Relaxed structures: Fm-3m LiBr(100) on R-3m YOF(0001)

5 cells of LiBr(100) on 6 of YOF(0001), with [011] along [1-210]; the film is strained by +2.3% and −1.6% in the plane and +0.0% along its normal. The learned potential PET-MAD placed the film on the substrate, for up to three pairs of terminations. DFT then relaxed up to 6 Å on each side of the interface, with the rest of the substrate held and the rest of the film rigid, and the same atoms of each slab alone.

The interface (35 Br, 36 F, 35 Li, 36 O and 36 Y atoms), relaxed in r2SCAN+rVV10:
178
Lattice="3.786 0 0 0 19.6728 0 0 0 50.4" pbc="T T F"
F 1.896 1.097 6.986
F 0.003 4.375 6.986
F 1.896 7.654 6.986
F 0.003 10.933 6.986
F 1.896 14.212 6.986
F 0.003 17.491 6.986
Y 0 2.186 8.049
Y 1.893 5.464 8.049
Y 0 8.743 8.049
Y 1.893 12.022 8.049
Y 0 15.301 8.049
Y 1.893 18.579 8.049
O 0.002 0 8.62
O 1.895 3.279 8.62
O 0.002 6.558 8.62
O 1.895 9.836 8.62
O 0.002 13.115 8.62
O 1.895 16.394 8.62
O 0.001 2.186 10.305
O 1.894 5.465 10.305
O 0.001 8.744 10.305
O 1.894 12.023 10.305
O 0.001 15.302 10.305
O 1.894 18.58 10.305
Y 3.785 0.001 10.867
Y 1.892 3.279 10.867
Y 3.785 6.558 10.867
Y 1.892 9.837 10.867
Y 3.785 13.116 10.867
Y 1.892 16.395 10.867
F 1.893 1.093 11.927
F 0 4.372 11.927
F 1.893 7.651 11.927
F 0 10.929 11.927
F 1.893 14.208 11.927
F 0 17.487 11.927
F 0 0 13.283
F 1.893 3.279 13.283
F 0 6.558 13.283
F 1.893 9.836 13.283
F 0 13.115 13.283
F 1.893 16.394 13.283
Y 1.893 1.093 14.329
Y 0 4.372 14.329
Y 1.893 7.651 14.329
Y 0 10.929 14.329
Y 1.893 14.208 14.329
Y 0 17.487 14.329
O 0 2.186 14.885
O 1.893 5.465 14.885
O 0 8.743 14.885
O 1.893 12.022 14.885
O 0 15.301 14.885
O 1.893 18.58 14.885
O 1.893 1.093 16.602
O 0 4.372 16.602
O 1.893 7.651 16.602
O 0 10.929 16.602
O 1.893 14.208 16.602
O 0 17.487 16.602
Y 0 2.186 17.158
Y 1.893 5.465 17.158
Y 0 8.743 17.158
Y 1.893 12.022 17.158
Y 0 15.301 17.158
Y 1.893 18.58 17.158
F 0 0 18.204
F 1.893 3.279 18.204
F 0 6.558 18.204
F 1.893 9.836 18.204
F 0 13.115 18.204
F 1.893 16.394 18.204
F 1.895 12.014 19.547
F 0.004 15.313 19.536
F 3.784 2.182 19.597
F 1.889 5.453 19.597
F 3.779 8.715 19.576
F 1.896 18.625 19.575
Y 3.784 -0.002 20.635
Y 1.893 9.838 20.613
Y 0.005 13.108 20.573
Y 1.9 16.393 20.567
Y 1.891 3.296 20.657
Y 3.771 6.552 20.655
O 0.002 10.926 21.146
O 1.898 14.219 21.115
O 0.009 17.49 21.134
O 1.889 1.109 21.244
O 3.785 4.359 21.233
O 1.876 7.64 21.213
O 1.901 9.864 22.845
O 0.005 13.126 22.783
O 1.907 16.407 22.8
O 3.752 6.536 22.921
O 3.774 19.605 22.911
O 1.892 3.32 22.953
Y 0.001 10.973 23.416
Y 1.908 14.199 23.355
Y 0.006 17.412 23.384
Y 1.893 1.085 23.458
Y 3.783 4.375 23.515
Y 1.882 7.707 23.453
F 0.06 15.265 24.337
F 0.027 2.116 24.423
F 0.035 8.818 24.387
F 1.869 12.096 24.36
F 1.75 5.585 24.72
F 1.8 18.372 24.675
Li 1.516 5.79 26.644
Li 1.663 18.1 26.557
Br 3.448 0.136 27.014
Br 3.378 3.907 26.951
Br 3.462 11.564 26.97
Br 2.523 15.661 27.009
Br 3.143 7.732 27.093
Li 1.444 2.084 27.33
Li 1.452 9.742 27.302
Li 0.637 13.954 27.313
Br 1.377 1.959 29.839
Br 1.316 5.817 29.831
Li 3.196 7.714 29.763
Li 3.197 11.692 29.757
Br 1.183 13.702 29.813
Li 3.024 15.794 29.759
Br 1.223 17.708 29.811
Li 3.188 19.593 29.816
Li 3.233 3.982 29.856
Br 1.331 9.754 29.857
Li 1.283 1.921 32.532
Br 3.176 3.889 32.532
Li 1.283 5.856 32.532
Br 3.176 7.823 32.532
Li 1.283 9.79 32.532
Br 3.176 11.758 32.532
Li 1.283 13.725 32.532
Br 3.176 15.692 32.532
Li 1.283 17.66 32.532
Br 3.176 19.627 32.532
Br 1.283 1.921 35.252
Li 3.176 3.889 35.252
Br 1.283 5.856 35.252
Li 3.176 7.823 35.252
Br 1.283 9.79 35.252
Li 3.176 11.758 35.252
Br 1.283 13.725 35.252
Li 3.176 15.692 35.252
Br 1.283 17.66 35.252
Li 3.176 19.627 35.252
Li 1.283 1.921 37.972
Br 3.176 3.889 37.972
Li 1.283 5.856 37.972
Br 3.176 7.823 37.972
Li 1.283 9.79 37.972
Br 3.176 11.758 37.972
Li 1.283 13.725 37.972
Br 3.176 15.692 37.972
Li 1.283 17.66 37.972
Br 3.176 19.627 37.972
Br 1.284 1.917 40.648
Br 1.284 5.852 40.648
Br 1.284 9.786 40.648
Br 1.284 13.721 40.648
Br 1.284 17.656 40.648
Li 3.188 3.896 40.731
Li 3.188 7.83 40.731
Li 3.188 11.765 40.731
Li 3.188 15.699 40.731
Li 3.188 19.634 40.731
Li 1.286 1.923 43.207
Li 1.286 5.858 43.207
Li 1.286 9.792 43.207
Li 1.286 13.727 43.207
Li 1.286 17.662 43.207
Br 3.178 3.885 43.44
Br 3.178 7.819 43.44
Br 3.178 11.754 43.44
Br 3.178 15.688 43.44
Br 3.178 19.623 43.44

The strained slab of Fm-3m LiBr(100) alone (35 Br and 35 Li atoms), relaxed in r2SCAN+rVV10:
70
Lattice="3.786 0 0 0 19.6728 0 0 0 30.24" pbc="T T F"
Br 3.177 3.89 6.933
Br 3.177 7.825 6.933
Br 3.177 11.759 6.933
Br 3.177 15.694 6.933
Br 3.177 19.628 6.933
Li 1.283 1.926 7.165
Li 1.283 5.86 7.165
Li 1.283 9.795 7.165
Li 1.283 13.73 7.165
Li 1.283 17.664 7.165
Li 3.175 3.895 9.641
Li 3.175 7.83 9.641
Li 3.175 11.764 9.641
Li 3.175 15.699 9.641
Li 3.175 19.633 9.641
Br 1.283 1.925 9.724
Br 1.283 5.859 9.724
Br 1.283 9.794 9.724
Br 1.283 13.728 9.724
Br 1.283 17.663 9.724
Li 1.282 1.927 12.399
Br 3.175 3.894 12.399
Li 1.282 5.862 12.399
Br 3.175 7.829 12.399
Li 1.282 9.796 12.399
Br 3.175 11.764 12.399
Li 1.282 13.731 12.399
Br 3.175 15.698 12.399
Li 1.282 17.665 12.399
Br 3.175 19.633 12.399
Br 1.282 1.927 15.12
Li 3.175 3.894 15.12
Br 1.282 5.862 15.12
Li 3.175 7.829 15.12
Br 1.282 9.796 15.12
Li 3.175 11.764 15.12
Br 1.282 13.731 15.12
Li 3.175 15.698 15.12
Br 1.282 17.665 15.12
Li 3.175 19.633 15.12
Li 1.282 1.927 17.84
Br 3.175 3.894 17.84
Li 1.282 5.862 17.84
Br 3.175 7.829 17.84
Li 1.282 9.796 17.84
Br 3.175 11.764 17.84
Li 1.282 13.731 17.84
Br 3.175 15.698 17.84
Li 1.282 17.665 17.84
Br 3.175 19.633 17.84
Br 1.283 1.923 20.516
Br 1.283 5.858 20.516
Br 1.283 9.792 20.516
Br 1.283 13.727 20.516
Br 1.283 17.662 20.516
Li 3.187 3.901 20.599
Li 3.187 7.836 20.599
Li 3.187 11.771 20.599
Li 3.187 15.705 20.599
Li 3.187 19.64 20.599
Li 1.285 1.929 23.075
Li 1.285 5.864 23.075
Li 1.285 9.798 23.075
Li 1.285 13.733 23.075
Li 1.285 17.667 23.075
Br 3.178 3.89 23.307
Br 3.178 7.825 23.307
Br 3.178 11.76 23.307
Br 3.178 15.694 23.307
Br 3.178 19.629 23.307
